Relaxed structures from a DFT study of AlFI2 adsorbed on Al-terminated Al3Ti(110)

They can include metastable forms and reference structures, such as a clean host or a free molecule. Learned potentials proposed many of the starting structures, and made any amorphous part.

A slab (Al67FI2Ti18), relaxed in rev-vdW-DF2 with the first 48 atoms held:
88
Lattice="10.842 0 0 -2.7105 12.9145 0 0 0 25" pbc="T T F"
Al 1.355 2.152 6
Al 4.066 2.152 6
Al 6.776 2.152 6
Al 9.487 2.152 6
Al -1.355 6.457 6
Al 1.355 6.457 6
Al 4.066 6.457 6
Al 6.776 6.457 6
Al -1.355 10.762 6
Al 1.355 10.762 6
Al 4.066 10.762 6
Al 6.776 10.762 6
Al 0 0 7.355
Ti 2.711 0 7.355
Al 5.421 0 7.355
Ti 8.132 0 7.355
Ti 0 4.305 7.355
Al 2.71 4.305 7.355
Ti 5.421 4.305 7.355
Al 8.132 4.305 7.355
Al 0 8.61 7.355
Ti 2.711 8.61 7.355
Al 5.421 8.61 7.355
Ti 8.131 8.61 7.355
Al 1.355 2.152 8.71
Al 4.066 2.152 8.71
Al 6.776 2.152 8.71
Al 9.487 2.152 8.71
Al -1.355 6.457 8.71
Al 1.355 6.457 8.71
Al 4.066 6.457 8.71
Al 6.776 6.457 8.71
Al -1.355 10.762 8.71
Al 1.355 10.762 8.71
Al 4.066 10.762 8.71
Al 6.776 10.762 8.71
Ti 0 0 10.066
Al 2.711 0 10.066
Ti 5.421 0 10.066
Al 8.132 0 10.066
Al 0 4.305 10.066
Ti 2.71 4.305 10.066
Al 5.421 4.305 10.066
Ti 8.132 4.305 10.066
Ti 0 8.61 10.066
Al 2.711 8.61 10.066
Ti 5.421 8.61 10.066
Al 8.131 8.61 10.066
Al 1.359 2.152 11.408
Al 4.067 2.154 11.389
Al 6.775 2.154 11.411
Al 9.486 2.152 11.389
Al 1.352 6.457 11.413
Al 4.063 6.452 11.41
Al 6.775 6.455 11.411
Al 9.485 6.46 11.412
Al -1.355 10.77 11.425
Al 1.357 10.766 11.39
Al 4.07 10.76 11.379
Al 6.779 10.762 11.388
Ti 2.724 0.001 12.783
Ti -0.011 4.299 12.778
Ti 5.419 4.298 12.785
Ti 2.712 8.614 12.776
Ti 8.122 8.62 12.787
Ti 5.427 12.911 12.766
Al -2.707 12.908 12.945
Al 2.734 12.891 12.905
Al 2.705 4.277 12.99
Al 8.123 4.312 12.969
Al -0.002 8.642 13.021
Al 5.414 8.582 12.956
Al 4.098 2.127 14.018
Al 9.462 2.151 14.031
Al 6.736 10.746 14.023
Al 4.085 10.759 14.024
Al 6.778 2.138 14.066
Al 1.327 2.172 14.133
Al -1.356 6.458 14.066
Al 1.349 6.451 14.067
Al 4.053 6.456 14.065
Al 6.774 6.457 14.068
Al 1.407 10.768 14.085
Al -1.425 10.722 14.158
Al -0.118 12.783 15.452
F -1.328 11.439 15.908
I 1.816 11.641 16.914
I 1.586 1.845 16.983

A slab (Al67FI2Ti18), relaxed in rev-vdW-DF2 with the first 48 atoms held:
88
Lattice="10.842 0 0 -2.7105 12.9145 0 0 0 25" pbc="T T F"
Al 1.355 2.152 6
Al 4.066 2.152 6
Al 6.776 2.152 6
Al 9.487 2.152 6
Al -1.355 6.457 6
Al 1.355 6.457 6
Al 4.066 6.457 6
Al 6.776 6.457 6
Al -1.355 10.762 6
Al 1.355 10.762 6
Al 4.066 10.762 6
Al 6.776 10.762 6
Al 0 0 7.355
Ti 2.711 0 7.355
Al 5.421 0 7.355
Ti 8.132 0 7.355
Ti 0 4.305 7.355
Al 2.71 4.305 7.355
Ti 5.421 4.305 7.355
Al 8.132 4.305 7.355
Al 0 8.61 7.355
Ti 2.711 8.61 7.355
Al 5.421 8.61 7.355
Ti 8.131 8.61 7.355
Al 1.355 2.152 8.71
Al 4.066 2.152 8.71
Al 6.776 2.152 8.71
Al 9.487 2.152 8.71
Al -1.355 6.457 8.71
Al 1.355 6.457 8.71
Al 4.066 6.457 8.71
Al 6.776 6.457 8.71
Al -1.355 10.762 8.71
Al 1.355 10.762 8.71
Al 4.066 10.762 8.71
Al 6.776 10.762 8.71
Ti 0 0 10.066
Al 2.711 0 10.066
Ti 5.421 0 10.066
Al 8.132 0 10.066
Al 0 4.305 10.066
Ti 2.71 4.305 10.066
Al 5.421 4.305 10.066
Ti 8.132 4.305 10.066
Ti 0 8.61 10.066
Al 2.711 8.61 10.066
Ti 5.421 8.61 10.066
Al 8.131 8.61 10.066
Al 1.353 2.149 11.388
Al 4.065 2.145 11.426
Al 6.774 2.153 11.388
Al 9.482 2.154 11.379
Al -1.352 6.462 11.409
Al 1.359 6.457 11.413
Al 4.068 6.454 11.412
Al 6.778 6.46 11.411
Al -1.357 10.76 11.388
Al 1.351 10.763 11.409
Al 4.066 10.762 11.388
Al 6.777 10.761 11.411
Ti 2.694 -0.001 12.784
Ti 8.125 0.003 12.767
Ti -0.001 4.301 12.776
Ti 5.431 4.295 12.787
Ti 2.722 8.614 12.779
Ti 8.134 8.616 12.784
Al 5.416 0.006 12.945
Al 10.817 0.024 12.905
Al 2.713 4.273 13.02
Al 8.139 4.332 12.955
Al 0.006 8.638 12.99
Al 5.429 8.603 12.969
Al 6.817 2.169 14.023
Al 9.469 2.155 14.026
Al -1.389 10.787 14.016
Al 4.09 10.763 14.031
Al 1.304 2.147 14.079
Al -1.342 6.458 14.065
Al 1.361 6.464 14.066
Al 4.067 6.456 14.065
Al 6.779 6.457 14.068
Al 1.382 10.743 14.135
Al 6.775 10.777 14.066
Al 4.137 2.191 14.161
Al 2.823 0.134 15.454
F 4.036 1.477 15.91
I 0.887 1.264 16.922
I 1.127 11.069 16.981

A slab (Al67FI2Ti18), relaxed in rev-vdW-DF2 with the first 48 atoms held:
88
Lattice="10.842 0 0 -2.7105 12.9145 0 0 0 25" pbc="T T F"
Al 1.355 2.152 6
Al 4.066 2.152 6
Al 6.776 2.152 6
Al 9.487 2.152 6
Al -1.355 6.457 6
Al 1.355 6.457 6
Al 4.066 6.457 6
Al 6.776 6.457 6
Al -1.355 10.762 6
Al 1.355 10.762 6
Al 4.066 10.762 6
Al 6.776 10.762 6
Al 0 0 7.355
Ti 2.711 0 7.355
Al 5.421 0 7.355
Ti 8.132 0 7.355
Ti 0 4.305 7.355
Al 2.71 4.305 7.355
Ti 5.421 4.305 7.355
Al 8.132 4.305 7.355
Al 0 8.61 7.355
Ti 2.711 8.61 7.355
Al 5.421 8.61 7.355
Ti 8.131 8.61 7.355
Al 1.355 2.152 8.71
Al 4.066 2.152 8.71
Al 6.776 2.152 8.71
Al 9.487 2.152 8.71
Al -1.355 6.457 8.71
Al 1.355 6.457 8.71
Al 4.066 6.457 8.71
Al 6.776 6.457 8.71
Al -1.355 10.762 8.71
Al 1.355 10.762 8.71
Al 4.066 10.762 8.71
Al 6.776 10.762 8.71
Ti 0 0 10.066
Al 2.711 0 10.066
Ti 5.421 0 10.066
Al 8.132 0 10.066
Al 0 4.305 10.066
Ti 2.71 4.305 10.066
Al 5.421 4.305 10.066
Ti 8.132 4.305 10.066
Ti 0 8.61 10.066
Al 2.711 8.61 10.066
Ti 5.421 8.61 10.066
Al 8.131 8.61 10.066
Al 1.353 2.152 11.374
Al 4.059 2.15 11.425
Al 6.775 2.15 11.385
Al 9.486 2.154 11.408
Al -1.35 6.462 11.408
Al 1.359 6.456 11.409
Al 4.07 6.455 11.409
Al 6.781 6.456 11.409
Al -1.357 10.763 11.378
Al 1.349 10.765 11.422
Al 4.065 10.764 11.382
Al 6.776 10.762 11.41
Ti 2.688 0 12.826
Ti 8.123 0.001 12.774
Ti 0 4.31 12.778
Ti 5.435 4.3 12.769
Ti 2.723 8.609 12.77
Ti 8.131 8.61 12.777
Al 8.101 12.913 12.928
Al 5.41 0.001 12.98
Al 2.72 4.288 12.971
Al 8.139 4.318 12.963
Al 0.01 8.63 12.968
Al 5.427 8.592 12.968
Al 1.308 2.172 13.992
Al 6.799 2.161 14.025
Al -1.405 10.742 13.996
Al 4.088 10.752 14.023
Al 9.476 2.149 14.065
Al 4.068 6.447 14.066
Al -1.348 6.459 14.063
Al 1.365 6.469 14.066
Al 6.777 6.453 14.066
Al 6.764 10.763 14.068
Al 4.088 2.182 14.17
Al 1.377 10.736 14.165
Al 2.566 0.001 15.541
F -1.517 12.893 16.529
I 3.912 2.091 16.894
I 1.252 10.856 16.889

A slab (Al67FI2Ti18), relaxed in rev-vdW-DF2 with the first 48 atoms held:
88
Lattice="10.842 0 0 -2.7105 12.9145 0 0 0 25" pbc="T T F"
Al 1.355 2.152 6
Al 4.066 2.152 6
Al 6.776 2.152 6
Al 9.487 2.152 6
Al -1.355 6.457 6
Al 1.355 6.457 6
Al 4.066 6.457 6
Al 6.776 6.457 6
Al -1.355 10.762 6
Al 1.355 10.762 6
Al 4.066 10.762 6
Al 6.776 10.762 6
Al 0 0 7.355
Ti 2.711 0 7.355
Al 5.421 0 7.355
Ti 8.132 0 7.355
Ti 0 4.305 7.355
Al 2.71 4.305 7.355
Ti 5.421 4.305 7.355
Al 8.132 4.305 7.355
Al 0 8.61 7.355
Ti 2.711 8.61 7.355
Al 5.421 8.61 7.355
Ti 8.131 8.61 7.355
Al 1.355 2.152 8.71
Al 4.066 2.152 8.71
Al 6.776 2.152 8.71
Al 9.487 2.152 8.71
Al -1.355 6.457 8.71
Al 1.355 6.457 8.71
Al 4.066 6.457 8.71
Al 6.776 6.457 8.71
Al -1.355 10.762 8.71
Al 1.355 10.762 8.71
Al 4.066 10.762 8.71
Al 6.776 10.762 8.71
Ti 0 0 10.066
Al 2.711 0 10.066
Ti 5.421 0 10.066
Al 8.132 0 10.066
Al 0 4.305 10.066
Ti 2.71 4.305 10.066
Al 5.421 4.305 10.066
Ti 8.132 4.305 10.066
Ti 0 8.61 10.066
Al 2.711 8.61 10.066
Ti 5.421 8.61 10.066
Al 8.131 8.61 10.066
Al 1.352 2.148 11.409
Al 4.064 2.151 11.411
Al 6.774 2.155 11.412
Al 9.484 2.152 11.413
Al -1.353 6.46 11.388
Al 1.36 6.456 11.38
Al 4.068 6.456 11.389
Al 6.777 6.465 11.426
Al -1.354 10.764 11.388
Al 1.353 10.764 11.411
Al 4.065 10.762 11.389
Al 6.779 10.762 11.409
Ti 0.001 4.309 12.776
Ti 5.411 4.315 12.787
Ti 2.716 8.607 12.767
Ti 8.147 8.611 12.785
Ti -0.002 12.908 12.785
Ti 5.409 12.909 12.778
Al 0.024 8.586 12.904
Al 5.425 8.604 12.946
Al 5.412 0.007 12.968
Al 2.703 4.278 12.956
Al 8.129 4.337 13.021
Al 8.125 12.885 12.989
Al 4.024 6.442 14.024
Al 1.371 6.455 14.026
Al -1.323 10.738 14.017
Al 4.04 10.762 14.031
Al 9.481 2.146 14.066
Al 1.342 2.151 14.065
Al 4.063 2.153 14.068
Al 6.774 2.153 14.065
Al -1.306 6.462 14.079
Al 1.356 10.748 14.066
Al 6.747 10.782 14.135
Al 6.704 6.42 14.16
Al 8.02 8.476 15.456
F 6.805 7.139 15.911
I -0.889 7.349 16.924
I 7.01 10.459 16.979
